Relaxed structures from a DFT study of As on Al's site in ScAl7N8 (Cm)

They can include metastable forms and reference structures, such as a clean host or a free molecule. Learned potentials proposed many of the starting structures, and made any amorphous part.

A periodic cell (Al27AsN32Sc4, charge +2), relaxed in r2SCAN:
64
Lattice="-5.0116 6.3218 5.4805 5.0116 6.3218 -5.4805 -5.0257 6.3218 -5.484" pbc="T T T"
Al 0.037 10.997 -8.249
N -0.643 9.485 -7.42
Al -2.508 9.442 -7.297
As -2.44 12.645 -7.308
N -0.592 12.644 -7.317
N -2.94 12.644 -5.556
Al 0.017 6.323 -5.462
N 1.973 6.323 -5.476
Al -4.999 9.483 -5.463
N -3.043 9.479 -5.468
Sc -0.004 9.478 -5.483
N 2.066 9.472 -5.477
Al -4.999 15.806 -5.463
N -3.044 15.811 -5.467
Al 2.565 7.901 -4.59
N -0.58 7.811 -4.486
Al -2.467 7.88 -4.538
N -5.609 7.988 -4.503
N -5.608 10.968 -4.498
Al -2.458 11.031 -4.529
N -0.595 11.156 -4.504
N -5.608 14.321 -4.498
Al -2.459 14.258 -4.529
N -5.609 17.301 -4.503
Al -4.975 7.97 -2.768
N -3.088 4.737 -2.718
Al -0.03 4.766 -2.726
N 1.95 4.817 -2.691
N 1.951 7.829 -2.691
N -3.089 7.908 -2.718
Al -0.03 7.88 -2.724
Al -4.999 11.053 -2.736
N -3.088 11.055 -2.744
Al 0.021 11.083 -2.736
Al -4.998 14.237 -2.736
N -3.088 14.235 -2.744
N -0.631 6.323 -1.92
N -5.655 9.483 -1.94
Al -2.513 12.645 -1.857
N -0.632 12.645 -1.944
Al -2.443 3.156 -1.828
N -0.52 3.167 -1.83
Al -2.511 6.323 -1.838
Al -7.52 9.525 -1.816
Al -2.443 9.49 -1.828
N -0.521 9.48 -1.831
Al -7.459 12.645 -1.837
N -5.545 12.645 -1.829
N -3.033 6.323 0.012
Sc -0.051 6.323 0.012
Sc -5.017 9.489 -0.003
N -2.947 9.496 0.004
N -7.953 12.645 -0.009
Al -4.957 6.323 0.078
Al -2.464 4.717 0.946
Al -2.465 7.929 0.945
Al -7.479 11.088 0.943
Al -2.447 11.067 0.89
N -5.607 7.811 0.976
N -5.592 11.156 0.993
N -3.083 4.745 2.749
Al -4.991 7.884 2.745
N -3.083 7.901 2.749
Sc -4.995 6.323 5.462

A periodic cell (Al27AsN32Sc4), relaxed in r2SCAN:
64
Lattice="-5.0116 6.3218 5.4805 5.0116 6.3218 -5.4805 -5.0257 6.3218 -5.484" pbc="T T T"
Sc -0.017 12.645 -10.944
Al 0.144 11.035 -8.216
N -0.643 9.513 -7.43
As -2.491 12.644 -7.359
Al -2.53 9.488 -7.321
Al -2.529 15.802 -7.321
Al 0.035 6.323 -5.477
N 1.988 6.323 -5.47
N -3.034 9.498 -5.486
Sc -0.007 9.516 -5.495
N 2.068 9.482 -5.479
N -3.081 12.645 -5.514
N -3.034 15.792 -5.486
Al -4.983 9.463 -5.449
Al -4.983 15.826 -5.449
Al -2.445 7.906 -4.577
N -0.575 7.821 -4.547
Al 2.536 7.913 -4.546
N -5.617 7.983 -4.458
N -5.576 10.933 -4.481
Al -2.486 11.081 -4.548
N -0.596 11.188 -4.496
Al -2.486 14.209 -4.547
N -5.576 14.356 -4.482
N -5.617 17.306 -4.458
N -2.974 4.616 -2.792
N -2.974 8.029 -2.793
N 1.797 4.733 -2.745
Al -0.119 4.761 -2.742
Al -4.868 7.932 -2.735
Al -0.119 7.884 -2.742
N 1.797 7.912 -2.743
Al -4.982 11.038 -2.731
N -3.077 11.076 -2.731
Al 0.031 11.088 -2.732
N -3.077 14.214 -2.731
Al -4.982 14.251 -2.731
N -0.758 6.322 -1.969
N -5.654 9.454 -1.95
N -0.615 12.645 -1.925
Al -2.417 3.121 -1.828
N -0.52 3.131 -1.807
N -4.766 6.323 -1.78
Al -2.737 6.323 -1.847
Al -2.417 9.525 -1.828
N -0.52 9.515 -1.808
Al -7.458 12.645 -1.831
N -5.544 12.645 -1.841
Al -2.497 12.645 -1.844
Sc -0.181 6.323 -0.028
Sc -5.018 9.452 -0.014
N -2.943 9.486 0.001
N -7.968 12.644 -0.007
Al -4.82 6.322 0.077
N -2.868 6.323 0.141
Al -7.456 11.061 0.904
N -5.586 11.146 0.933
Al -2.475 11.055 0.933
Al -2.42 4.697 0.981
N -5.607 7.779 0.984
Al -2.42 7.949 0.981
Al -4.98 7.879 2.749
N -3.072 4.743 2.769
N -3.072 7.903 2.769

A periodic cell (Al27AsN32Sc4, charge -2), relaxed in r2SCAN:
64
Lattice="-5.0116 6.3218 5.4805 5.0116 6.3218 -5.4805 -5.0257 6.3218 -5.484" pbc="T T T"
Sc -0.025 12.644 -10.944
Al 0.084 11.034 -8.22
N -0.63 9.486 -7.432
Al -2.511 9.464 -7.346
As -2.89 12.647 -7.168
Al 0.048 6.323 -5.48
N 2.003 6.323 -5.462
Al -4.971 9.493 -5.459
N -3.02 9.508 -5.485
Sc 0.023 9.502 -5.495
N 2.089 9.532 -5.511
Al -4.971 15.797 -5.458
N -3.02 15.779 -5.487
N -3.005 12.642 -5.074
N -0.593 7.812 -4.567
Al -2.455 7.902 -4.574
Al 2.553 7.959 -4.567
N -5.603 8.005 -4.492
N -5.566 10.973 -4.506
N -0.555 11.152 -4.47
N -5.567 14.316 -4.506
N -5.604 17.284 -4.491
Al -2.441 11.051 -4.446
Al -2.441 14.235 -4.448
N 1.8 4.5 -2.893
N 1.795 8.156 -2.903
N -3.036 4.614 -2.815
Al -0.058 4.78 -2.759
Al -0.057 7.865 -2.759
N -3.036 8.031 -2.813
Al -4.96 11.047 -2.753
Al -4.96 14.242 -2.752
Al -4.928 7.932 -2.74
N -3.063 11.034 -2.651
Al 0.067 11.077 -2.719
N -3.063 14.254 -2.653
N -0.889 6.322 -2.045
N -5.641 9.481 -1.953
Al -2.791 6.323 -1.868
Al -7.522 9.503 -1.868
N -0.606 12.644 -1.928
N -0.518 3.144 -1.808
Al -2.411 3.17 -1.824
N -4.856 6.322 -1.809
Al -2.411 9.475 -1.821
N -0.519 9.502 -1.806
Al -7.432 12.645 -1.824
N -5.519 12.644 -1.842
Al -2.491 12.645 -1.837
Sc 0.001 6.324 -0.141
N -2.925 9.438 -0.026
Sc -4.992 9.463 -0.016
N -7.978 12.644 -0.013
Al -4.898 6.322 0.055
N -2.955 6.323 0.117
Al -2.46 11.011 0.916
Al -7.467 11.064 0.905
N -5.603 11.153 0.913
Al -2.414 4.741 0.96
N -5.567 7.813 1.01
Al -2.414 7.905 0.96
N -3.044 4.787 2.773
Al -4.945 7.89 2.761
N -3.044 7.86 2.773

A periodic cell (Al27AsN32Sc4, charge -4), relaxed in r2SCAN:
64
Lattice="-5.0116 6.3218 5.4805 5.0116 6.3218 -5.4805 -5.0257 6.3218 -5.484" pbc="T T T"
Al 0.077 11.032 -8.248
N -0.631 9.506 -7.421
Al -2.532 9.563 -7.36
Al -2.53 15.72 -7.354
As -2.67 12.661 -6.477
N 2.096 9.565 -5.561
Al -4.989 9.498 -5.475
N -3.059 9.475 -5.48
Sc 0.043 9.486 -5.478
Al -0.052 12.646 -5.506
Al -4.989 15.792 -5.474
N -3.061 15.822 -5.477
N -0.627 7.792 -4.597
Al -2.474 7.89 -4.605
Al 2.542 7.969 -4.62
N -5.608 8.002 -4.523
N -5.615 10.939 -4.49
Al -2.467 11.023 -4.467
N -0.569 11.132 -4.462
N -3.25 12.64 -4.548
N -5.615 14.349 -4.491
Al -2.468 14.264 -4.474
N -5.61 17.289 -4.522
N 1.747 4.403 -3.056
N 1.755 8.232 -3.053
N -3.028 4.649 -2.837
Al 0 4.787 -2.793
Al -4.934 7.936 -2.767
Al 0.005 7.856 -2.791
N -3.027 7.998 -2.838
Al -4.958 11.027 -2.756
Al -4.959 14.262 -2.757
Al 0.075 11.06 -2.723
N -3.069 10.957 -2.614
N -3.07 14.331 -2.617
N -0.8 6.322 -2.039
N -0.622 12.644 -1.966
N -4.873 6.323 -1.886
Al -2.767 6.323 -1.881
N -5.64 9.461 -1.938
N -5.52 12.644 -1.863
Al -2.517 12.645 -1.926
Al -2.399 3.215 -1.842
N -0.519 3.161 -1.816
Al -2.396 9.429 -1.842
N -0.516 9.483 -1.818
Al -7.439 12.643 -1.833
Sc -0.037 6.323 -0.068
N -2.913 9.401 -0.081
Sc -4.966 9.483 0.006
N -8.011 12.646 -0.035
Al -4.958 12.645 -0.025
N -3.006 12.644 -0.047
Sc -0.04 12.645 -0.017
N -2.994 6.322 0.094
Al -2.471 10.998 0.862
Al -7.487 11.08 0.877
N -5.641 11.179 0.883
Al -2.454 4.736 0.967
N -5.579 7.837 1.021
Al -2.454 7.909 0.967
N -3.044 4.78 2.789
Al -4.937 7.907 2.759
N -3.043 7.86 2.789

A periodic cell (Al27AsN32Sc4, charge -3, atomic moments summing to 0.6 μB), relaxed in r2SCAN:
64
Lattice="-5.0116 6.3218 5.4805 5.0116 6.3218 -5.4805 -5.0257 6.3218 -5.484" pbc="T T T"
Al 0.083 11.033 -8.239
Al -2.517 9.519 -7.363
N -0.625 9.497 -7.429
Al -2.517 15.771 -7.363
As -2.802 12.637 -6.715
Al -4.971 9.494 -5.472
N -3.029 9.498 -5.484
Sc 0.033 9.495 -5.493
N 2.093 9.549 -5.538
Al -4.971 15.795 -5.472
N -3.028 15.79 -5.484
N -3.162 12.645 -4.761
N -0.602 7.804 -4.586
Al -2.455 7.896 -4.592
Al 2.553 7.958 -4.596
N -5.597 8.001 -4.515
N -5.592 10.943 -4.493
N -0.563 11.152 -4.477
N -5.592 14.347 -4.493
N -5.597 17.289 -4.515
Al -2.45 11.027 -4.431
Al -2.45 14.263 -4.431
N 1.794 4.457 -2.988
N 1.793 8.189 -2.987
N -3.029 4.628 -2.832
Al 0.001 4.79 -2.777
Al -4.928 7.934 -2.759
Al 0.001 7.856 -2.778
N -3.029 8.018 -2.832
Al -4.955 11.036 -2.753
Al -4.956 14.254 -2.753
Al 0.073 11.07 -2.726
N -3.061 10.995 -2.624
N -3.061 14.294 -2.624
N -0.836 6.323 -2.056
N -0.61 12.645 -1.953
Al -2.767 6.323 -1.892
N -5.636 9.471 -1.949
N -5.515 12.645 -1.856
Al -2.498 12.645 -1.873
Al -2.398 3.198 -1.83
N -0.51 3.154 -1.819
N -4.849 6.323 -1.848
Al -2.397 9.448 -1.831
N -0.51 9.492 -1.819
Al -7.429 12.645 -1.834
Sc -0.066 6.322 -0.094
N -2.919 9.418 -0.058
Al -4.937 6.323 0.015
Sc -4.979 9.473 -0.012
N -7.984 12.645 -0.03
Al -4.953 12.645 -0.014
N -3.002 12.645 -0.02
Sc -0.014 12.645 -0.005
N -2.957 6.323 0.102
Al -2.459 11.01 0.883
Al -7.467 11.071 0.888
N -5.613 11.163 0.895
Al -2.43 4.73 0.966
N -5.575 7.815 1.003
Al -2.43 7.916 0.966
N -3.043 4.785 2.779
Al -4.939 7.898 2.754
N -3.043 7.861 2.779

A periodic cell (Al27AsN32Sc4, charge -1, atomic moments summing to 0.6 μB), relaxed in r2SCAN:
64
Lattice="-5.0116 6.3218 5.4805 5.0116 6.3218 -5.4805 -5.0257 6.3218 -5.484" pbc="T T T"
Sc -0.027 12.646 -10.946
Al 0.134 11.036 -8.224
As -2.385 12.646 -7.698
N -0.65 9.522 -7.428
Al -2.537 9.496 -7.319
Al -2.537 15.795 -7.319
N -2.97 6.324 -5.486
Al 0.032 6.324 -5.476
N 1.98 6.324 -5.484
Al -4.974 9.489 -5.451
N -3.032 9.505 -5.477
Sc -0.008 9.513 -5.49
N 2.066 9.497 -5.481
Al -4.974 15.801 -5.45
N -3.031 15.787 -5.478
N -3.112 12.646 -5.252
N -0.594 7.817 -4.551
Al -2.458 7.908 -4.575
Al 2.553 7.914 -4.557
N -5.593 8.006 -4.482
N -5.594 10.938 -4.471
Al -2.489 11.099 -4.511
N -0.586 11.17 -4.477
Al -2.489 14.192 -4.511
N -5.594 14.353 -4.47
N -5.592 17.285 -4.482
N -2.984 4.634 -2.786
N 1.775 4.657 -2.815
N -2.984 8.014 -2.785
N 1.774 7.992 -2.815
Al -0.114 4.764 -2.745
Al -4.878 7.933 -2.744
Al -0.114 7.884 -2.746
Al -4.98 11.035 -2.729
N -3.08 11.046 -2.683
Al 0.032 11.084 -2.72
N -3.08 14.246 -2.683
Al -4.981 14.256 -2.729
N -0.745 6.324 -1.963
N -5.661 9.447 -1.948
N -0.624 12.646 -1.924
Al -2.419 3.141 -1.813
N -0.525 3.141 -1.802
N -4.809 6.323 -1.772
Al -2.728 6.324 -1.827
Al -2.419 9.507 -1.813
N -0.524 9.507 -1.802
Al -7.46 12.646 -1.825
N -5.548 12.645 -1.837
Al -2.511 12.646 -1.849
Sc -0.085 6.324 -0.01
Sc -5.019 9.455 -0.009
N -2.944 9.472 -0.001
Al -4.866 6.323 0.086
N -2.914 6.323 0.147
Al -7.469 11.062 0.905
Al -2.459 11.055 0.923
N -5.605 11.152 0.93
Al -2.43 4.709 0.984
N -5.598 7.799 1.004
Al -2.429 7.937 0.983
N -3.073 4.751 2.783
Al -4.979 7.886 2.76
N -3.073 7.897 2.783

A periodic cell (Al27AsN32Sc4, charge +1, atomic moments summing to 0.7 μB), relaxed in r2SCAN:
64
Lattice="-5.0116 6.3218 5.4805 5.0116 6.3218 -5.4805 -5.0257 6.3218 -5.484" pbc="T T T"
Al 0.049 11.01 -8.233
N -0.64 9.485 -7.417
Al -2.517 9.434 -7.315
As -2.445 12.645 -7.327
N -0.452 12.645 -7.29
Al 0.021 6.323 -5.46
N 1.978 6.323 -5.462
Al -4.997 9.483 -5.46
N -3.043 9.484 -5.47
Sc -0.008 9.485 -5.482
N 2.061 9.493 -5.494
N -2.967 12.645 -5.467
Al -4.997 15.806 -5.46
N -3.042 15.806 -5.47
Al -2.475 7.882 -4.55
Al 2.552 7.93 -4.578
N -0.597 7.811 -4.506
N -5.61 7.994 -4.492
N -5.605 10.966 -4.492
Al -2.464 11.047 -4.519
N -0.59 11.16 -4.494
Al -2.464 14.242 -4.519
N -5.605 14.324 -4.492
N -5.61 17.295 -4.492
N 1.893 4.67 -2.763
Al -4.962 7.957 -2.752
N 1.893 7.975 -2.763
N -3.069 4.729 -2.732
Al -0.028 4.742 -2.744
N -3.069 7.917 -2.732
Al -0.028 7.904 -2.744
Al -4.994 11.049 -2.732
N -3.088 11.05 -2.726
Al 0.024 11.087 -2.729
Al -4.994 14.24 -2.732
N -3.088 14.239 -2.726
N -0.616 6.323 -1.943
N -5.652 9.483 -1.937
N -0.638 12.645 -1.936
Al -2.442 3.158 -1.829
N -0.533 3.153 -1.821
Al -2.51 6.323 -1.847
Al -7.528 9.534 -1.835
Al -2.443 9.487 -1.829
N -0.533 9.492 -1.821
Al -7.459 12.645 -1.832
N -5.542 12.645 -1.827
Al -2.517 12.645 -1.846
N -3.001 6.323 0.017
Sc -0.05 6.323 0.009
Sc -5.021 9.482 -0.001
N -2.951 9.474 -0.014
N -7.976 12.645 -0.012
Sc -0.007 12.644 -0.005
Al -4.937 6.323 0.073
Al -2.459 4.72 0.949
Al -2.459 7.925 0.949
Al -2.459 11.037 0.902
Al -7.486 11.086 0.931
N -5.601 7.807 0.987
N -5.609 11.156 0.974
N -3.081 4.77 2.751
Al -4.988 7.88 2.752
N -3.081 7.876 2.751

A periodic cell (Al27AsN32Sc4, charge +2), relaxed in r2SCAN:
64
Lattice="-5.0116 6.3218 5.4805 5.0116 6.3218 -5.4805 -5.0257 6.3218 -5.484" pbc="T T T"
Al 0.021 11.056 -8.22
N -0.634 9.496 -7.411
Al -2.521 9.479 -7.323
Al -2.437 12.642 -7.306
N -0.524 12.643 -7.307
Al -2.521 15.805 -7.322
Sc -5.002 6.321 -5.484
N -2.936 6.32 -5.482
N 1.894 6.32 -5.462
Al -4.993 9.489 -5.463
N -3.032 9.481 -5.466
Sc -0.006 9.521 -5.493
N 2.057 9.49 -5.487
N -2.966 12.642 -5.491
Al -4.994 15.796 -5.463
N -3.032 15.803 -5.465
As 0.024 6.324 -5.45
N -0.574 7.758 -4.528
Al -2.522 7.891 -4.542
N -5.613 7.986 -4.511
Al 2.559 7.967 -4.514
N -5.609 10.974 -4.482
Al -2.477 11.084 -4.543
N -0.593 11.157 -4.485
Al -2.477 14.199 -4.543
N -5.61 14.311 -4.482
N -5.612 17.299 -4.511
N -3.077 4.725 -2.737
Al 0.048 4.767 -2.697
N 1.938 4.753 -2.729
Al -4.99 7.907 -2.741
N -3.076 7.914 -2.737
Al 0.048 7.873 -2.698
N 1.938 7.887 -2.729
Al -4.972 10.989 -2.745
N -3.084 11.048 -2.722
Al 0.026 11.081 -2.729
N -3.084 14.236 -2.722
Al -4.971 14.294 -2.746
N -0.631 6.32 -1.953
N -5.646 9.465 -1.931
Al -2.505 12.642 -1.891
N -0.638 12.641 -1.915
Al -2.44 3.165 -1.832
N -0.523 3.171 -1.841
Al -2.517 6.32 -1.846
Al -2.441 9.475 -1.832
N -0.524 9.468 -1.841
Al -7.512 12.642 -1.828
N -5.535 12.642 -1.754
Al -4.983 6.319 0.027
N -3.029 6.321 0.009
Sc -0.011 6.321 -0.001
Sc -5.019 9.442 -0.012
N -2.957 9.473 -0.007
Al -2.468 4.738 0.946
Al -2.468 7.904 0.945
Al -7.534 11.071 0.938
N -5.604 7.803 0.996
Al -2.452 10.995 0.966
N -5.586 11.208 0.952
N -3.071 4.757 2.761
Al -4.985 7.88 2.753
N -3.071 7.882 2.761

A periodic cell (Al27AsN32Sc4), relaxed in r2SCAN:
64
Lattice="-5.0116 6.3218 5.4805 5.0116 6.3218 -5.4805 -5.0257 6.3218 -5.484" pbc="T T T"
Al 0.037 11.03 -8.174
N -0.64 9.467 -7.391
Al -2.525 9.489 -7.33
Al -2.453 12.643 -7.326
N -0.541 12.643 -7.309
Al -2.523 15.796 -7.329
N 2.635 6.325 -5.465
Sc -0.018 9.439 -5.467
Al -4.973 9.514 -5.465
N -3.046 9.508 -5.482
N 2.064 9.457 -5.471
Sc -5.022 12.643 -5.481
N -2.952 12.641 -5.494
Al -4.975 15.77 -5.466
N -3.049 15.774 -5.483
As -0.05 6.31 -5.433
N -0.743 7.791 -4.459
Al -2.632 7.882 -4.539
Al 2.674 7.93 -4.529
N -5.617 10.984 -4.501
Al -2.472 11.08 -4.544
N -0.59 11.132 -4.525
Al -2.473 14.204 -4.545
N -5.618 14.301 -4.5
N -5.489 8.076 -4.446
N -5.491 17.211 -4.448
N 1.928 4.758 -2.755
N 1.93 7.884 -2.755
Al 0.046 11.06 -2.768
N -3.088 4.72 -2.68
Al 0.012 4.76 -2.721
Al -4.972 7.933 -2.693
N -3.084 7.921 -2.683
Al 0.015 7.877 -2.722
Al -5.01 11.044 -2.743
N -3.09 11.07 -2.72
Al -5.01 14.241 -2.742
N -3.091 14.216 -2.72
N -0.534 12.642 -2.046
N -0.625 6.319 -1.932
N -5.65 9.497 -1.91
N -5.693 12.643 -1.889
Al -2.404 12.643 -1.853
Al -2.447 3.143 -1.816
N -0.53 3.159 -1.832
Al -2.512 6.32 -1.828
Al -2.446 9.498 -1.817
N -0.529 9.48 -1.835
Al -7.593 12.642 -1.835
Al -4.995 6.32 0.02
N -3.043 6.321 0.021
Sc -5.029 9.523 0.016
N -2.946 9.507 0.009
N -8.065 12.642 -0.013
Sc -0.173 12.644 -0.008
Al -2.47 4.722 0.938
Al -2.471 7.92 0.938
Al -7.652 11.077 0.943
N -5.602 7.829 0.956
Al -2.34 11.037 0.95
N -5.769 11.161 1.028
N -3.081 4.722 2.736
Al -4.967 7.902 2.712
N -3.082 7.918 2.736

A periodic cell (Al27AsN32Sc4, charge -2), relaxed in r2SCAN:
64
Lattice="-5.0116 6.3218 5.4805 5.0116 6.3218 -5.4805 -5.0257 6.3218 -5.484" pbc="T T T"
Al 0.024 11.024 -8.139
N -0.668 9.452 -7.406
Al -2.539 9.479 -7.331
Al -2.467 12.64 -7.313
N -0.564 12.63 -7.296
Al -2.544 15.804 -7.317
N -3.03 6.349 -5.494
N 2.582 6.311 -5.472
N 2.086 9.441 -5.46
Al -5 9.487 -5.473
N -3.099 9.514 -5.514
N -2.947 12.645 -5.484
N -3.048 15.803 -5.459
Sc -0.024 9.346 -5.438
Sc -5.019 12.626 -5.427
Al -4.967 15.809 -5.428
Al -2.434 11.045 -4.575
N -0.56 11.154 -4.56
Al -2.45 14.223 -4.553
Al -2.591 7.924 -4.498
Al 2.634 7.911 -4.519
N -5.517 8.035 -4.454
N -5.62 10.937 -4.509
N -5.604 14.328 -4.521
N -5.498 17.25 -4.414
N -0.863 8.185 -4.18
N 1.923 4.758 -2.753
N -3.043 11.033 -2.769
Al 0.024 11.053 -2.788
Al -5.023 14.246 -2.763
N -3.098 4.721 -2.657
Al 0.003 4.781 -2.708
Al -5.01 7.91 -2.691
Al 0.002 7.926 -2.665
N 1.925 7.88 -2.729
Al -4.989 11.019 -2.727
N -3.09 14.215 -2.724
N -3.149 7.902 -2.63
N -5.737 12.638 -2.152
N -0.545 12.655 -2.053
N -0.617 6.332 -1.875
N -5.696 9.465 -1.949
Al -2.407 12.618 -1.884
Al -7.574 12.653 -1.858
Al -2.45 3.14 -1.803
N -0.544 3.154 -1.831
Al -2.508 6.325 -1.809
Al -2.407 9.474 -1.828
N -0.501 9.544 -1.734
As -4.832 12.272 -0.291
Al -4.987 6.337 0.023
N -3.031 6.313 0.038
N -2.896 9.481 0.011
Sc -4.984 9.616 -0.045
Sc -0.153 12.636 -0.02
Al -2.47 4.702 0.95
N -5.592 7.862 0.934
Al -2.457 7.915 0.937
Al -2.347 11.018 0.948
Al -7.598 11.11 0.964
N -5.763 11.135 1.1
N -3.108 4.721 2.74
Al -4.984 7.92 2.685
N -3.107 7.925 2.721

A periodic cell (Al27AsN32Sc4, charge -4), relaxed in r2SCAN:
64
Lattice="-5.0116 6.3218 5.4805 5.0116 6.3218 -5.4805 -5.0257 6.3218 -5.484" pbc="T T T"
Al 0.002 11.023 -8.115
N -0.692 9.443 -7.417
Al -2.55 9.444 -7.318
Al -2.478 12.633 -7.285
N -0.583 12.634 -7.28
Al -2.549 15.823 -7.319
Sc -0.001 9.195 -5.469
N 2.1 9.418 -5.45
N -3.073 9.462 -5.501
N -2.946 12.634 -5.464
N -3.073 15.806 -5.501
Al -4.968 9.437 -5.437
Al -4.967 15.829 -5.438
N 2.618 6.311 -5.346
Sc -5.028 12.634 -5.334
Al -2.397 11.009 -4.601
N -0.528 11.094 -4.608
Al -2.397 14.259 -4.601
Al -2.583 7.87 -4.473
Al 2.663 7.914 -4.472
N -5.619 10.881 -4.538
N -5.619 14.386 -4.538
N -5.485 8.014 -4.399
N -5.484 17.252 -4.399
N -0.864 8.129 -4.127
Al -4.97 11.025 -2.762
N -3.02 10.959 -2.838
Al -0.031 11.04 -2.807
Al -4.971 14.243 -2.762
N -3.02 14.307 -2.838
N 1.926 4.742 -2.694
N 1.926 7.881 -2.694
N -3.149 4.742 -2.59
Al 0.004 4.721 -2.619
Al -5.009 7.923 -2.635
N -3.148 7.88 -2.591
Al 0.004 7.901 -2.62
N -5.853 12.634 -2.446
N -0.64 12.633 -2.073
N -5.703 9.503 -1.937
Al -7.594 12.633 -1.879
Al -2.571 12.633 -1.854
Al -2.42 3.151 -1.818
Al -2.492 6.311 -1.776
N -0.595 6.311 -1.802
Al -2.42 9.471 -1.818
N -0.523 3.085 -1.731
N -0.523 9.537 -1.732
As -4.675 12.633 -0.705
Al -4.965 6.312 0.02
N -2.912 9.526 0.031
Sc -5.012 9.751 0.011
N -8.048 12.634 -0.01
Sc -0.205 12.633 -0.035
N -3.011 6.312 0.064
N -5.54 7.851 0.873
Al -2.47 4.682 0.957
Al -2.469 7.94 0.958
Al -2.348 11.03 1.008
Al -7.595 11.076 1.008
N -5.877 10.814 1.355
N -3.162 4.703 2.729
Al -5.043 7.904 2.674
N -3.162 7.92 2.73

A periodic cell (Al27AsN32Sc4, charge -3, atomic moments summing to 0.6 μB), relaxed in r2SCAN:
64
Lattice="-5.0116 6.3218 5.4805 5.0116 6.3218 -5.4805 -5.0257 6.3218 -5.484" pbc="T T T"
Al 0.01 11.036 -8.13
N -0.685 9.46 -7.42
Al -2.543 9.465 -7.318
Al -2.468 12.642 -7.293
N -0.57 12.641 -7.284
Al -2.543 15.819 -7.319
Sc -0.005 9.235 -5.47
N 2.094 9.432 -5.453
N -3.071 9.481 -5.491
N -2.944 12.642 -5.47
N -3.068 15.804 -5.489
N 2.599 6.32 -5.407
Al -4.974 9.454 -5.449
Sc -5.023 12.641 -5.369
Al -4.972 15.831 -5.447
Al -2.415 11.035 -4.585
N -0.544 11.104 -4.588
Al -2.416 14.247 -4.585
Al -2.574 7.879 -4.485
Al 2.658 7.923 -4.49
N -5.623 10.904 -4.542
N -5.622 14.38 -4.543
N -5.494 8.021 -4.415
N -5.495 17.262 -4.413
N -0.827 8.055 -4.185
Al -4.993 11.013 -2.777
N -3.045 11.012 -2.793
Al -0.002 11.047 -2.805
Al -4.994 14.271 -2.78
N -3.047 14.269 -2.792
N 1.93 4.755 -2.707
Al -5.003 7.925 -2.65
N 1.93 7.884 -2.708
N -3.132 4.738 -2.614
Al 0.006 4.742 -2.642
N -3.135 7.901 -2.613
Al 0.006 7.899 -2.64
N -5.802 12.643 -2.369
N -0.593 12.643 -2.069
N -5.697 9.501 -1.94
Al -7.589 12.643 -1.883
Al -2.483 12.641 -1.866
N -0.527 3.105 -1.759
Al -2.429 3.152 -1.808
Al -2.496 6.321 -1.788
N -0.602 6.32 -1.818
Al -2.426 9.486 -1.81
N -0.523 9.537 -1.755
As -4.705 12.635 -0.65
Al -4.977 6.321 0.024
N -2.917 9.53 0.026
Sc -5.015 9.725 0.008
N -8.035 12.643 -0.023
Sc -0.168 12.641 -0.03
N -3.024 6.32 0.054
Al -2.473 4.696 0.944
N -5.557 7.859 0.894
Al -2.473 7.945 0.942
Al -2.355 11.039 0.991
Al -7.585 11.086 0.994
N -5.833 10.922 1.287
N -3.135 4.712 2.727
Al -5.013 7.916 2.675
N -3.134 7.929 2.726

A periodic cell (Al27AsN32Sc4, charge -1, atomic moments summing to 0.6 μB), relaxed in r2SCAN:
64
Lattice="-5.0116 6.3218 5.4805 5.0116 6.3218 -5.4805 -5.0257 6.3218 -5.484" pbc="T T T"
Al 0.021 11.033 -8.159
N -0.66 9.465 -7.404
Al -2.535 9.488 -7.327
Al -2.46 12.649 -7.318
N -0.551 12.643 -7.3
Al -2.536 15.804 -7.318
N -3.046 6.333 -5.49
N 2.584 6.342 -5.462
Sc 4.845 6.335 -5.485
Sc -0.018 9.415 -5.46
Al -4.981 9.504 -5.46
N -3.064 9.511 -5.488
N 2.074 9.462 -5.462
Sc -5.018 12.642 -5.459
N -2.947 12.649 -5.486
Al -4.986 15.792 -5.456
N -3.065 15.79 -5.471
Al -2.459 11.072 -4.555
Al -2.561 7.894 -4.526
Al 2.645 7.938 -4.512
N -5.617 10.97 -4.505
N -0.584 11.148 -4.529
Al -2.464 14.222 -4.546
N -5.614 14.317 -4.508
N -0.74 7.949 -4.359
N -5.514 8.067 -4.442
N -5.502 17.24 -4.439
N 1.919 4.764 -2.752
Al 0.032 11.063 -2.769
Al -5.02 14.25 -2.753
N -3.107 4.725 -2.659
Al -0.002 4.77 -2.703
Al -4.984 7.928 -2.693
N -3.102 7.921 -2.669
Al 0.011 7.897 -2.711
N 1.931 7.889 -2.73
Al -5.001 11.031 -2.74
N -3.073 11.061 -2.738
N -3.093 14.223 -2.718
N -5.716 12.642 -2.017
N -0.544 12.653 -2.038
N -0.627 6.329 -1.901
N -5.673 9.485 -1.926
Al -2.41 12.641 -1.865
Al -2.451 3.15 -1.803
N -0.538 3.156 -1.819
Al -2.514 6.329 -1.817
Al -2.433 9.494 -1.817
N -0.524 9.507 -1.797
Al -7.59 12.653 -1.842
As -4.931 12.33 -0.16
Al -4.996 6.331 0.028
N -3.043 6.325 0.033
N -2.914 9.497 0.014
Sc -5.003 9.576 -0.008
Al -2.47 4.721 0.944
N -5.599 7.85 0.948
Al -2.466 7.922 0.941
Al -2.352 11.04 0.95
Al -7.649 11.089 0.963
N -5.803 11.116 1.096
N -3.096 4.728 2.74
Al -4.98 7.915 2.702
N -3.098 7.925 2.732
